Relaxed structures from a DFT study of Si on C's site near the interface of SiO2 on 4H-SiC(11-20)

They can include metastable forms and reference structures, such as a clean host or a free molecule. Learned potentials proposed many of the starting structures, and made any amorphous part.

A periodic cell (C159H8O114Si213, charge +4), relaxed in HSE06:
494
Lattice="10.6618 10.0772 0 -10.6618 10.0772 0 0.455 0.5969 26.1351" pbc="T T T"
C 8.116 12.181 0.539
C -6.087 7.07 0.645
C -4.109 9.493 0.569
C 6.426 9.516 0.624
Si -7.827 10.213 0.606
C -7.807 12.139 0.584
C 2.849 12.145 0.606
C -2.496 12.199 0.566
Si 4.587 5.18 0.721
C 4.558 7.081 0.667
C -0.601 7.19 0.701
Si -4.294 7.596 0.663
Si 6.361 7.623 0.681
C -9.556 9.509 0.746
Si 2.86 10.241 0.724
Si 8.14 10.281 0.727
Si 4.599 15.264 0.733
Si 1.05 2.605 0.763
C 0.966 4.513 0.785
C -4.307 4.586 0.842
Si -0.712 5.289 0.819
Si -2.459 10.317 0.813
Si -4.304 12.808 0.78
Si 6.353 12.795 0.782
C 0.937 14.593 0.771
C -4.306 14.674 0.827
Si -0.739 15.444 0.805
C -0.592 17.297 0.751
Si 1.156 7.726 0.9
Si 1.114 12.748 0.851
Si 1.193 17.748 0.893
C 1.118 9.608 0.996
Si -1.625 2.704 2.148
Si 0.153 0.163 2.223
C 3.707 4.553 2.245
C -3.373 7.106 2.231
C 7.288 7.107 2.233
Si -6.917 7.706 2.243
Si -1.616 7.76 2.226
C -6.939 9.607 2.176
C 3.721 9.602 2.244
C 9.035 9.657 2.239
Si -5.162 10.216 2.166
Si 5.517 10.227 2.189
Si -6.945 12.73 2.181
Si -1.631 12.831 2.184
Si 3.741 12.765 2.207
Si -1.593 17.851 2.246
C 0.141 2.05 2.261
C -1.618 4.608 2.293
Si 1.935 5.129 2.279
Si -3.397 5.215 2.329
Si 3.759 7.693 2.268
C -1.586 9.648 2.326
C -5.168 12.106 2.254
C 0.149 12.135 2.281
C 5.48 12.109 2.273
C 3.702 14.63 2.252
C -1.613 14.703 2.29
Si 1.935 15.247 2.311
Si -3.399 15.305 2.324
C 1.989 7.059 2.361
C 2.004 17.105 2.374
Si 0.176 10.271 2.453
C -4.284 9.612 3.736
C 6.385 9.612 3.744
Si -7.829 10.239 3.742
C -7.843 12.134 3.734
C -2.509 12.162 3.737
C 8.15 12.161 3.728
Si 1.034 2.661 3.796
C -4.295 4.571 3.826
C 1.04 4.568 3.821
Si -0.745 5.164 3.829
Si 4.599 5.187 3.795
C -6.03 7.098 3.773
C -0.74 7.116 3.776
C 4.63 7.091 3.785
Si -4.268 7.727 3.781
Si 6.408 7.726 3.782
C -9.605 9.608 3.757
Si -2.539 10.275 3.811
Si 2.984 10.309 3.777
Si 8.161 10.268 3.776
C 2.81 12.143 3.754
Si -4.3 12.759 3.794
Si 1.039 12.793 3.83
Si 6.375 12.761 3.801
C -4.294 14.646 3.82
C 1.037 14.647 3.831
Si -0.737 15.306 3.83
Si 4.599 15.282 3.801
C -0.726 17.196 3.791
Si 1.057 17.799 3.832
Si 1.049 7.419 3.857
C 0.147 2.059 5.323
Si -1.628 2.682 5.306
C -1.629 4.578 5.345
C 3.709 4.569 5.322
C -3.39 7.103 5.313
C 7.272 7.104 5.317
Si -6.945 7.726 5.315
Si -1.632 7.721 5.347
Si 3.737 7.707 5.323
C -6.955 9.613 5.287
C -1.635 9.615 5.316
C 3.686 9.602 5.309
C 9.036 9.626 5.306
Si -10.504 10.242 5.313
Si -5.189 10.245 5.298
Si 5.506 10.251 5.303
C -5.181 12.136 5.316
C 0.141 12.148 5.33
C 5.478 12.137 5.323
Si -6.961 12.749 5.3
Si -1.652 12.789 5.314
Si 3.715 12.779 5.336
C -1.627 14.662 5.34
C 3.703 14.655 5.324
Si -1.617 17.813 5.332
Si -3.407 5.204 5.356
Si 1.94 5.156 5.368
C 1.949 7.098 5.374
Si 0.066 10.307 5.437
Si -3.406 15.288 5.353
Si 1.933 15.295 5.362
C 1.941 17.18 5.351
C -6.061 7.102 6.839
C 4.6 7.1 6.847
C -9.626 9.618 6.848
C -4.297 9.615 6.829
C 1.044 9.608 6.829
C 6.361 9.614 6.837
Si -7.85 10.244 6.841
C -7.853 12.138 6.829
C -2.524 12.145 6.841
C 2.808 12.143 6.84
C 8.139 12.143 6.839
Si 1.031 2.676 6.874
C -4.295 4.576 6.873
C 1.036 4.572 6.879
Si -0.739 5.2 6.884
Si 4.597 5.202 6.873
C -0.732 7.102 6.855
Si -4.291 7.726 6.858
Si 1.032 7.715 6.899
Si 6.379 7.725 6.859
Si -2.538 10.259 6.882
Si 2.817 10.259 6.867
Si 8.147 10.251 6.852
Si -4.306 12.767 6.867
Si 1.042 12.783 6.897
Si 6.367 12.766 6.876
C -4.294 14.654 6.87
C 1.036 14.657 6.875
Si -0.739 15.295 6.882
Si 4.595 15.288 6.874
C -0.732 17.186 6.858
Si 1.044 17.809 6.88
C 0.136 2.066 8.402
Si -1.637 2.689 8.398
C -1.63 4.578 8.397
C 3.702 4.576 8.392
Si -3.404 5.208 8.412
Si 1.93 5.204 8.423
C -3.398 7.104 8.378
C 1.932 7.105 8.401
C 7.263 7.105 8.384
Si -6.956 7.727 8.382
Si -1.63 7.726 8.405
Si 3.709 7.725 8.391
C -6.966 9.615 8.37
C -1.636 9.618 8.384
C 3.695 9.614 8.378
C 9.023 9.62 8.38
Si -5.195 10.249 8.387
Si 5.473 10.249 8.393
Si 0.127 10.26 8.417
C -5.193 12.142 8.39
C 0.136 12.145 8.404
C 5.469 12.142 8.395
Si -6.971 12.762 8.382
Si -1.641 12.777 8.4
Si 3.698 12.77 8.398
C -1.629 14.659 8.395
C 3.701 14.654 8.393
Si -3.404 15.289 8.412
Si 1.929 15.291 8.421
C 1.932 17.183 8.398
Si -1.625 17.809 8.4
Si 0.139 20.327 8.396
C -4.294 4.578 9.935
C 1.037 4.579 9.944
Si -0.736 5.209 9.936
Si 4.595 5.206 9.938
C -6.06 7.1 9.893
C -0.728 7.105 9.919
C 4.601 7.1 9.901
Si -4.289 7.73 9.92
Si 1.041 7.729 9.945
Si 6.375 7.73 9.926
C -9.642 9.624 9.925
C -4.307 9.619 9.91
C 1.025 9.622 9.924
C 6.353 9.619 9.918
Si -7.865 10.246 9.917
Si 2.802 10.248 9.931
Si -2.536 10.252 9.932
Si 8.13 10.25 9.926
C -7.868 12.138 9.896
C -2.535 12.145 9.919
C 2.795 12.137 9.904
C 8.126 12.144 9.923
Si -4.311 12.769 9.944
C -4.293 14.656 9.935
C 1.037 14.657 9.943
Si -0.737 15.292 9.935
Si 4.594 15.285 9.938
C -0.731 17.185 9.921
Si 1.039 17.811 9.938
Si 1.021 2.69 9.957
Si 1.024 12.773 9.967
Si 6.354 12.767 9.951
C -3.373 7.107 11.433
C 7.286 7.108 11.443
Si -6.954 7.717 11.425
Si 3.712 7.716 11.437
C -6.979 9.607 11.443
C -1.648 9.624 11.449
Si -6.989 12.762 11.434
Si 3.675 12.762 11.444
C 0.115 2.084 11.504
Si -1.654 2.694 11.469
C -1.623 4.582 11.455
C 3.702 4.566 11.459
Si -3.399 5.21 11.472
Si 1.937 5.213 11.486
C 1.938 7.107 11.46
Si -1.605 7.737 11.465
C 3.684 9.606 11.455
C 9.011 9.626 11.45
Si -5.218 10.257 11.451
Si 0.123 10.263 11.48
Si 5.448 10.255 11.463
C -5.213 12.148 11.472
C 5.45 12.146 11.48
C 0.116 12.161 11.508
Si -1.654 12.774 11.466
C 3.701 14.642 11.459
C -1.623 14.66 11.454
Si -3.399 15.289 11.474
Si 1.936 15.292 11.486
C 1.935 17.184 11.454
Si -1.606 17.817 11.466
Si 0.123 20.34 11.473
C -6.008 7.039 12.882
C 4.655 7.04 12.898
Si -4.277 7.744 12.941
C -7.926 12.117 12.9
C 2.737 12.116 12.911
C -4.281 4.574 13.015
C 1.083 4.627 13.046
Si -0.709 5.235 12.974
Si 4.601 5.163 13.01
C -0.703 7.117 12.998
Si 1.077 7.747 13.016
Si 6.388 7.744 12.96
C -4.355 9.634 12.971
C 1.003 9.623 13.001
C 6.306 9.635 12.987
Si -7.898 10.239 12.978
Si -2.578 10.232 12.983
Si 2.768 10.237 12.995
Si 8.085 10.231 12.988
C -2.577 12.128 12.98
C 8.088 12.128 12.993
Si -4.33 12.77 13.033
Si 6.334 12.768 13.043
C -4.28 14.652 13.017
C 1.083 14.703 13.047
Si 4.601 15.24 13.007
Si -0.709 15.314 12.974
C -0.705 17.195 12.999
Si 1.073 17.827 13.007
C 1 19.703 12.997
Si 1.02 2.729 13.058
Si 1.02 12.806 13.069
Si -1.68 2.738 14.443
Si -6.811 7.692 14.373
Si 3.861 7.689 14.398
Si -7.093 12.677 14.427
Si 3.571 12.679 14.436
Si -1.686 12.814 14.428
C -1.627 4.618 14.475
Si -3.378 5.307 14.496
C -3.402 7.166 14.48
C 2.079 7.214 14.53
C 7.263 7.165 14.504
Si -1.643 7.707 14.522
C -6.95 9.533 14.465
C 3.715 9.531 14.488
C -1.676 9.562 14.458
C 8.989 9.561 14.461
Si 0.032 10.222 14.505
Si 10.695 10.229 14.499
C -1.626 14.692 14.474
Si -3.377 15.383 14.502
C 2.073 17.292 14.517
Si -1.638 17.782 14.53
C 0.066 2.049 14.58
C 3.723 4.502 14.582
Si 1.995 5.334 14.598
Si -5.223 10.233 14.556
Si 5.446 10.23 14.582
C -5.306 12.127 14.552
C 0.057 12.118 14.588
C 5.358 12.128 14.567
C 3.723 14.583 14.583
Si 1.993 15.412 14.598
H -2.17 9.941 15.36
H 8.499 9.941 15.365
H -7.788 12.159 15.62
H 2.87 12.167 15.629
O -5.916 7.273 15.702
O 4.758 7.272 15.729
O 0.96 5.075 15.819
O -0.969 6.932 15.844
O -7.602 9.491 15.771
O -4.468 9.477 15.801
O 3.057 9.484 15.793
O 6.201 9.472 15.828
O -5.19 12.77 15.848
O 0.962 15.138 15.821
O -0.961 16.997 15.848
O 0.562 19.558 15.846
O -4.239 5.022 15.853
Si -0.646 5.326 15.91
Si -4.387 7.834 15.926
O 0.56 9.47 15.851
O -2.224 12.419 15.939
O 5.47 12.781 15.861
O -4.238 15.09 15.857
Si -0.644 15.389 15.914
Si 1.784 18.505 15.936
O 0.353 2.451 15.959
Si 6.29 7.828 15.973
Si 1.783 8.417 15.959
O 8.474 12.42 15.967
O 0.321 12.508 15.978
Si -5.678 14.356 15.983
Si 4.983 14.368 15.986
Si -0.948 2.819 16.929
Si -0.999 12.878 16.922
O -1.051 4.435 17.21
O -1.06 14.492 17.212
O 1.654 17.714 17.323
O 4.338 4.579 17.421
O -3.769 7.506 17.381
O 6.915 7.503 17.438
O 1.648 7.633 17.354
O 4.338 14.684 17.422
O -0.904 2.087 18.333
O -1.044 12.11 18.311
Si -3.613 8.135 18.86
Si 7.118 8.144 18.92
Si 1.66 17.871 18.918
Si 1.681 7.769 18.956
O -2.158 8.85 18.988
O 8.551 8.904 18.991
Si -6.13 14.319 18.976
Si 4.492 14.33 18.978
O -4.908 9.084 19.106
O 5.792 9.056 19.145
O 4.097 12.801 19.236
O -7.423 7.965 19.263
O 3.257 7.986 19.27
O -6.556 12.805 19.273
O 0.577 19.005 19.328
O 0.547 8.865 19.369
O -4.574 14.457 19.372
O 6.032 14.465 19.419
O -7.112 10.379 19.628
O 3.588 10.382 19.647
O 1.35 6.449 19.841
Si -6.343 9.006 19.842
O 1.27 16.534 19.756
Si -1.334 2.142 19.88
O 3.654 5.211 19.898
Si 4.35 9.004 19.862
Si -1.426 12.15 19.869
O 3.554 15.256 19.889
O -3.671 7.033 20.024
Si -0.914 9.171 19.982
O 7.777 12.601 20.046
Si -0.867 19.313 19.99
O -2.962 12.529 20.141
O 1.739 2.112 20.24
O 7.161 7.114 20.162
Si -7.362 11.816 20.227
Si 3.303 11.824 20.207
O 1.735 12.198 20.166
O -1.047 10.706 20.448
O 9.655 10.766 20.455
Si -3.809 13.805 20.632
Si 6.863 13.779 20.621
O -0.567 13.247 20.685
O -0.514 3.214 20.763
Si 2.421 5.698 20.804
Si 2.315 15.802 20.751
Si 0.93 13.107 21.206
Si 0.976 3.021 21.325
O -3.006 4.911 21.337
O -2.93 14.96 21.324
O -1.062 8.357 21.38
O -6.107 8.645 21.408
O 4.578 8.663 21.428
O -0.951 18.519 21.392
O 1.672 4.46 21.505
Si -3.757 6.328 21.456
O 1.557 14.562 21.469
Si -3.493 16.446 21.587
O -6.908 11.826 21.783
O 3.704 11.878 21.779
O 5.878 13.226 21.758
O -4.859 13.372 21.768
O -5.277 6.218 22.006
O 3.02 6.615 22.009
O 2.836 16.759 21.959
O 5.663 6.386 22.204
Si -6.395 7.346 22.325
Si 4.399 7.377 22.379
O -3.042 7.187 22.613
Si 5.005 12.24 22.641
Si -5.654 12.307 22.642
Si -1.904 8.28 22.725
O 0.984 12.396 22.699
O -2.539 17.074 22.739
O 1.03 2.294 22.791
Si -1.671 18.431 22.816
O 5.855 10.945 23.039
O -4.687 11.057 22.973
O 7.983 9.56 23.179
O -2.503 9.665 23.285
O -6.304 7.82 23.878
O -0.937 7.756 23.938
O 4.367 7.912 23.919
Si 7.17 10.714 23.943
Si -3.426 10.817 23.913
O -2.461 12.118 23.994
O 8.044 12.081 23.97
O 4.53 12.949 24.02
O -6.116 12.951 24.045
Si 0.916 13.268 24.016
O -0.527 18.348 23.974
O -0.614 3.738 24.073
Si 0.874 3.111 24.165
O -0.532 13.884 24.198
O 2.231 4.011 24.375
O 2.242 14.072 24.416
O -3.049 4.546 24.463
O 0.847 9.501 24.546
O -3.033 14.64 24.46
Si -2.01 3.273 24.755
Si -1.978 13.423 24.804
Si 3.655 3.652 25.119
Si 3.707 13.721 25.129
Si -0.396 8.556 25.167
Si -6.696 8.318 25.349
Si 3.972 8.359 25.39
O -4.061 10.502 25.391
O 6.465 10.453 25.422
O 0.896 12.269 25.435
Si -0.342 19.048 25.403
O 4.337 5.078 25.545
Si -2.867 5.756 25.537
O -3.162 7.384 25.5
O 7.45 7.42 25.485
O -6.749 9.958 25.475
O 3.817 10.003 25.549
Si -2.886 15.887 25.52
O 0.991 20.013 25.542
O 0.781 2.433 25.642
O 9.166 10.1 25.552
Si 0.686 10.662 25.647
O 4.344 15.145 25.559
O -1.261 5.599 25.733
O -0.983 10.247 25.712
H -4.574 12.954 25.726
O -1.283 15.726 25.716
O 2.488 17.794 25.722
O 2.468 7.799 25.751
H 6.013 12.965 25.76
H 1.929 5.512 26.041
H 1.93 15.591 26.046

A periodic cell (C159H8O114Si213, charge +3, net moment 1 μB), relaxed in HSE06:
494
Lattice="10.6618 10.0772 0 -10.6618 10.0772 0 0.455 0.5969 26.1351" pbc="T T T"
C 8.117 12.185 0.545
C -4.124 9.491 0.565
C 6.437 9.515 0.625
Si -7.829 10.211 0.61
C -7.808 12.137 0.586
C 2.84 12.137 0.622
C -2.509 12.2 0.568
Si 4.587 5.179 0.722
C -6.087 7.061 0.652
C 4.566 7.077 0.658
C -0.598 7.194 0.717
Si -4.293 7.593 0.672
Si 6.365 7.623 0.679
C -9.556 9.507 0.747
Si 8.144 10.283 0.728
Si 4.598 15.251 0.745
Si 1.049 2.609 0.77
C 0.967 4.512 0.79
Si -0.708 5.297 0.828
Si 2.846 10.233 0.763
Si -2.481 10.318 0.819
Si -4.311 12.809 0.786
Si 6.351 12.793 0.793
C 0.939 14.597 0.774
C -4.306 14.675 0.83
Si -0.738 15.443 0.809
C -0.593 17.297 0.752
C -4.305 4.584 0.851
Si 1.16 7.73 0.936
Si 1.106 12.751 0.867
Si 1.193 17.746 0.896
C 1.098 9.618 1.085
Si 0.153 0.164 2.226
Si -1.62 2.715 2.157
C 3.711 4.547 2.246
C -3.368 7.106 2.239
C 7.289 7.108 2.233
Si -6.918 7.702 2.248
Si -1.607 7.771 2.245
C -6.945 9.603 2.178
C 3.751 9.585 2.242
C 9.038 9.657 2.24
Si -5.171 10.213 2.167
Si 5.52 10.218 2.194
Si -6.945 12.73 2.186
Si 3.728 12.736 2.228
Si -1.641 12.838 2.187
Si -1.594 17.851 2.248
C 0.141 2.049 2.265
C -1.609 4.619 2.304
Si 1.939 5.137 2.289
Si -3.391 5.216 2.338
Si 3.767 7.682 2.263
C -1.63 9.656 2.324
C -5.171 12.103 2.258
C 5.478 12.103 2.28
C 0.125 12.159 2.282
C 3.699 14.612 2.263
C -1.618 14.709 2.292
Si 1.936 15.244 2.316
Si -3.401 15.307 2.328
C 2.011 7.034 2.364
C 2.004 17.103 2.375
Si 0.113 10.304 2.559
C -4.305 9.609 3.739
C 6.394 9.611 3.747
Si -7.832 10.237 3.745
C -7.843 12.13 3.737
C -2.517 12.164 3.741
C 8.153 12.162 3.731
Si 1.035 2.667 3.799
C -4.294 4.568 3.83
C 1.049 4.56 3.825
Si -0.714 5.204 3.832
Si 4.6 5.185 3.797
C -6.032 7.091 3.776
C 4.638 7.086 3.788
C -0.686 7.157 3.782
Si -4.27 7.725 3.784
Si 6.41 7.726 3.784
C -9.606 9.606 3.759
Si 2.936 10.194 3.789
Si -2.563 10.273 3.817
Si 8.164 10.269 3.778
C 2.783 12.083 3.758
Si -4.303 12.759 3.798
Si 1.029 12.79 3.834
Si 6.374 12.757 3.805
C -4.294 14.645 3.823
C 1.038 14.649 3.833
Si -0.737 15.304 3.831
Si 4.599 15.272 3.805
C -0.725 17.196 3.792
Si 1.058 17.797 3.834
Si 1.137 7.603 3.859
C 0.148 2.058 5.325
Si -1.623 2.692 5.303
C -1.62 4.588 5.339
C 3.713 4.564 5.325
C -3.383 7.103 5.311
C 7.275 7.104 5.32
Si -6.946 7.723 5.316
Si -1.62 7.735 5.336
Si 3.748 7.699 5.337
C -6.961 9.61 5.291
C -1.665 9.624 5.323
C 3.726 9.589 5.33
C 9.04 9.625 5.308
Si -10.503 10.243 5.314
Si -5.197 10.243 5.302
Si 5.511 10.244 5.307
Si 0.057 10.317 5.304
C -5.184 12.133 5.319
C 5.477 12.131 5.323
C 0.127 12.174 5.339
Si -6.961 12.75 5.301
Si -1.654 12.794 5.318
Si 3.702 12.75 5.325
C 3.7 14.638 5.322
C -1.63 14.668 5.342
Si -1.615 17.814 5.332
Si -3.4 5.206 5.354
Si 1.943 5.169 5.362
C 1.972 7.077 5.383
Si -3.406 15.289 5.354
Si 1.934 15.29 5.362
C 1.942 17.177 5.353
C -6.059 7.096 6.838
C -4.305 9.614 6.834
C 1.031 9.619 6.771
C 6.375 9.614 6.843
Si -7.852 10.243 6.842
C -7.853 12.137 6.831
C -2.529 12.146 6.845
C 2.803 12.136 6.841
C 8.142 12.147 6.837
Si 1.032 2.679 6.872
C -4.292 4.575 6.871
C 1.038 4.57 6.877
Si -0.734 5.207 6.879
Si 4.6 5.198 6.872
C -0.727 7.106 6.852
C 4.615 7.092 6.857
Si -4.288 7.725 6.853
Si 1.041 7.724 6.878
Si 6.386 7.725 6.862
C -9.626 9.617 6.85
Si 2.811 10.249 6.85
Si -2.542 10.257 6.874
Si 8.152 10.252 6.852
Si -4.306 12.765 6.868
Si 1.034 12.78 6.889
Si 6.366 12.764 6.871
C -4.292 14.651 6.873
C 1.038 14.659 6.878
Si -0.737 15.295 6.88
Si 4.596 15.279 6.868
C -0.729 17.186 6.86
Si 1.045 17.807 6.88
C 0.137 2.066 8.403
Si -1.636 2.691 8.394
C -1.628 4.58 8.394
C 3.701 4.574 8.393
Si -3.402 5.209 8.408
Si 1.929 5.208 8.414
C -3.396 7.104 8.377
C 1.933 7.109 8.396
C 7.269 7.104 8.387
Si -6.954 7.725 8.379
Si -1.625 7.729 8.396
Si 3.71 7.724 8.387
C -6.968 9.613 8.372
C -1.637 9.619 8.378
C 3.692 9.613 8.374
C 9.027 9.621 8.383
Si -5.198 10.247 8.385
Si 5.472 10.248 8.387
Si 0.13 10.257 8.375
C -5.195 12.141 8.392
C 0.135 12.144 8.402
C 5.469 12.14 8.394
Si -6.972 12.762 8.381
Si -1.641 12.774 8.396
Si 3.695 12.765 8.39
C -1.628 14.658 8.396
C 3.702 14.651 8.391
Si -3.402 15.288 8.41
Si 1.93 15.29 8.418
C 1.934 17.182 8.4
Si -1.622 17.81 8.399
Si 0.141 20.327 8.396
C -4.293 4.577 9.934
C 1.039 4.58 9.941
Si -0.735 5.21 9.93
Si 4.595 5.206 9.935
C -6.058 7.098 9.893
C -0.727 7.106 9.916
C 4.603 7.099 9.901
Si -4.286 7.729 9.915
Si 1.042 7.731 9.934
Si 6.377 7.73 9.923
C -9.641 9.624 9.927
C -4.306 9.619 9.91
C 1.022 9.623 9.904
C 6.353 9.619 9.917
Si -7.865 10.245 9.916
Si 2.8 10.245 9.921
Si -2.532 10.251 9.923
Si 8.13 10.25 9.923
C -7.868 12.137 9.897
C -2.535 12.144 9.919
C 2.795 12.136 9.902
C 8.127 12.145 9.921
Si -4.311 12.768 9.942
Si 6.353 12.766 9.945
C -4.293 14.655 9.935
C 1.038 14.655 9.942
Si -0.735 15.291 9.932
Si 4.595 15.283 9.933
C -0.727 17.184 9.922
Si 1.042 17.81 9.936
Si 1.021 2.691 9.954
Si 1.023 12.769 9.959
C -3.372 7.106 11.431
C 7.288 7.108 11.443
Si -6.952 7.716 11.422
Si 3.712 7.716 11.433
C -6.978 9.606 11.444
C -1.647 9.624 11.444
C 9.011 9.626 11.45
Si -5.216 10.256 11.448
Si -6.989 12.761 11.432
Si 3.675 12.76 11.439
C 0.115 2.084 11.504
Si -1.654 2.694 11.465
C -1.622 4.582 11.453
C 3.702 4.566 11.458
Si -3.398 5.21 11.468
Si 1.937 5.214 11.48
C 1.938 7.108 11.455
Si -1.604 7.737 11.458
C 3.683 9.606 11.451
Si 0.124 10.263 11.463
Si 5.447 10.255 11.458
C -5.213 12.147 11.472
C 5.45 12.146 11.478
C 0.116 12.16 11.505
Si -1.654 12.773 11.461
C 3.702 14.641 11.457
C -1.622 14.659 11.453
Si -3.398 15.289 11.471
Si 1.937 15.29 11.482
C 1.937 17.183 11.454
Si -1.605 17.816 11.463
Si 0.124 20.34 11.471
C -6.006 7.039 12.882
C 4.656 7.04 12.896
Si -4.275 7.744 12.938
C -7.926 12.117 12.9
C 2.737 12.115 12.908
C -4.28 4.573 13.014
C 1.084 4.627 13.044
Si -0.708 5.235 12.969
Si 4.602 5.163 13.006
C -0.702 7.117 12.995
Si 1.078 7.748 13.009
Si 6.389 7.744 12.957
C -4.353 9.634 12.97
C 1.002 9.624 12.992
C 6.307 9.634 12.985
Si -7.897 10.239 12.977
Si -2.576 10.231 12.977
Si 2.768 10.237 12.988
Si 8.085 10.231 12.985
C -2.576 12.128 12.98
C 8.088 12.128 12.991
Si -4.329 12.77 13.031
Si 6.334 12.768 13.039
C -4.28 14.652 13.016
C 1.084 14.702 13.046
Si 4.602 15.24 13.003
Si -0.708 15.313 12.971
C -0.704 17.194 12.999
Si 1.075 17.826 13.005
C 1.001 19.702 12.997
Si 1.02 2.729 13.056
Si 1.02 12.805 13.063
Si -1.68 2.738 14.439
Si -6.809 7.691 14.372
Si 3.861 7.689 14.394
Si -7.092 12.676 14.425
Si 3.571 12.679 14.432
Si -1.685 12.814 14.426
C -1.626 4.618 14.472
Si -3.377 5.307 14.492
C -3.4 7.166 14.479
C 2.079 7.215 14.526
C 7.264 7.165 14.503
Si -1.641 7.707 14.516
C -6.948 9.532 14.464
C 3.715 9.531 14.484
C -1.675 9.562 14.453
C 8.99 9.561 14.46
Si 0.033 10.222 14.495
Si 10.696 10.228 14.498
C -1.625 14.692 14.472
Si -3.377 15.383 14.499
C 2.075 17.291 14.517
Si -1.637 17.782 14.527
C 0.066 2.048 14.58
C 3.724 4.502 14.581
Si 1.995 5.334 14.593
Si -5.22 10.233 14.555
Si 5.445 10.229 14.578
C -5.305 12.127 14.551
C 0.058 12.118 14.585
C 5.358 12.127 14.565
C 3.725 14.582 14.581
Si 1.994 15.411 14.594
H -2.167 9.941 15.356
H 8.499 9.941 15.364
H -7.786 12.161 15.62
H 2.872 12.168 15.627
O -5.914 7.273 15.703
O 4.758 7.272 15.728
O 0.961 5.075 15.816
O -0.967 6.932 15.841
O -7.601 9.491 15.771
O -4.467 9.477 15.802
O 0.561 9.471 15.843
O 3.058 9.484 15.791
O 6.2 9.472 15.826
O -5.189 12.771 15.848
O 0.963 15.138 15.819
O -0.961 16.997 15.847
O 0.563 19.557 15.845
O -4.237 5.021 15.851
Si -0.645 5.326 15.905
Si -4.384 7.834 15.925
O -2.222 12.42 15.939
O 5.472 12.78 15.859
O -4.237 15.09 15.856
Si -0.643 15.39 15.91
Si 1.785 18.504 15.935
O 0.351 2.45 15.961
Si 6.29 7.829 15.97
Si 1.783 8.417 15.953
O 8.472 12.423 15.964
O 0.322 12.507 15.977
Si -5.677 14.357 15.98
Si 4.985 14.367 15.982
Si -0.951 2.822 16.927
Si -0.996 12.879 16.921
O -1.051 4.437 17.207
O -1.057 14.494 17.21
O 1.655 17.715 17.323
O 4.34 4.583 17.418
O -3.768 7.507 17.383
O 6.914 7.503 17.437
O 1.646 7.637 17.352
O 4.342 14.684 17.42
O -0.916 2.092 18.333
O -1.042 12.119 18.314
Si -3.608 8.132 18.864
Si 7.117 8.141 18.92
Si 1.661 17.875 18.919
Si 1.679 7.775 18.953
O -2.155 8.851 18.99
O 8.551 8.901 18.993
Si -6.131 14.328 18.975
Si 4.495 14.337 18.977
O -4.903 9.079 19.112
O 5.793 9.055 19.146
O 4.076 12.818 19.247
O -7.425 7.978 19.265
O 3.254 7.999 19.267
O -6.576 12.821 19.275
O 0.575 19.006 19.328
O 0.547 8.87 19.369
O -4.573 14.452 19.367
O 6.036 14.456 19.416
O -7.094 10.389 19.626
O 3.604 10.394 19.64
O 1.352 6.453 19.837
Si -6.34 9.011 19.847
O 1.275 16.537 19.76
Si -1.338 2.143 19.883
O 3.665 5.234 19.893
Si 4.351 9.009 19.863
Si -1.423 12.158 19.872
O 3.571 15.283 19.881
O -3.659 7.031 20.029
Si -0.913 9.175 19.986
Si -0.868 19.313 19.993
O -2.958 12.535 20.146
O 7.772 12.594 20.059
O 1.728 2.098 20.243
O 7.156 7.111 20.162
Si -7.368 11.82 20.23
Si 3.3 11.825 20.216
O 1.727 12.179 20.18
O -1.047 10.711 20.447
O 9.655 10.766 20.453
Si -3.813 13.807 20.635
Si 6.858 13.776 20.628
O -0.563 13.252 20.691
O -0.515 3.217 20.761
Si 2.425 5.704 20.8
Si 2.326 15.805 20.75
Si 0.934 13.103 21.217
Si 0.974 3.019 21.326
O -3.006 4.906 21.339
O -2.941 14.964 21.33
O -1.056 8.364 21.385
O -6.109 8.648 21.412
O 4.571 8.669 21.429
O -0.95 18.521 21.394
O 1.682 4.455 21.488
Si -3.744 6.329 21.464
O 1.578 14.554 21.456
Si -3.5 16.451 21.593
O -6.917 11.832 21.785
O 3.703 11.874 21.785
O 5.865 13.233 21.761
O -4.869 13.373 21.763
O -5.265 6.229 22.012
O 3.015 6.62 22.009
O 2.844 16.758 21.961
O 5.657 6.399 22.211
Si -6.39 7.35 22.333
Si 4.389 7.388 22.389
O -3.015 7.176 22.618
Si -5.661 12.309 22.645
Si -1.894 8.287 22.735
Si 5.001 12.241 22.652
O 0.985 12.396 22.708
O -2.542 17.081 22.737
O 1.025 2.3 22.792
Si -1.671 18.436 22.821
O 5.861 10.949 23.038
O -4.695 11.058 22.965
O 7.986 9.567 23.177
O -2.519 9.667 23.273
O -6.302 7.822 23.883
O -0.919 7.788 23.947
O 4.347 7.928 23.922
Si -3.44 10.814 23.914
Si 7.172 10.718 23.951
O -2.477 12.116 23.999
O 8.043 12.087 23.975
O 4.526 12.944 24.031
O -6.119 12.953 24.046
Si 0.912 13.251 24.039
O -0.526 18.351 23.975
O -0.615 3.74 24.078
Si 0.872 3.114 24.172
O -0.538 13.866 24.204
O 2.232 4.01 24.372
O 2.24 14.058 24.426
O -3.047 4.55 24.468
O -3.032 14.64 24.462
O 0.866 9.523 24.602
Si -2.01 3.276 24.767
Si -1.987 13.416 24.816
Si 3.652 3.652 25.125
Si 3.702 13.708 25.149
Si -0.382 8.569 25.192
Si -6.694 8.314 25.359
Si 3.958 8.367 25.403
O 6.463 10.449 25.422
O -4.083 10.488 25.383
Si -0.341 19.051 25.407
O 4.338 5.077 25.544
Si -2.865 5.757 25.548
O -3.165 7.383 25.503
O 7.463 7.419 25.485
O -6.751 9.953 25.48
O 9.173 10.109 25.547
O 0.891 12.268 25.463
Si -2.882 15.885 25.526
O 0.994 20.011 25.541
O 0.782 2.433 25.646
O 3.787 10.008 25.568
O 4.343 15.134 25.569
O -1.259 5.605 25.739
O -0.989 10.252 25.728
Si 0.682 10.667 25.722
H -4.583 12.957 25.731
O -1.278 15.721 25.716
O 2.488 17.792 25.724
O 2.458 7.808 25.768
H 6.015 12.966 25.766
H 1.931 5.515 26.049
H 1.934 15.595 26.05
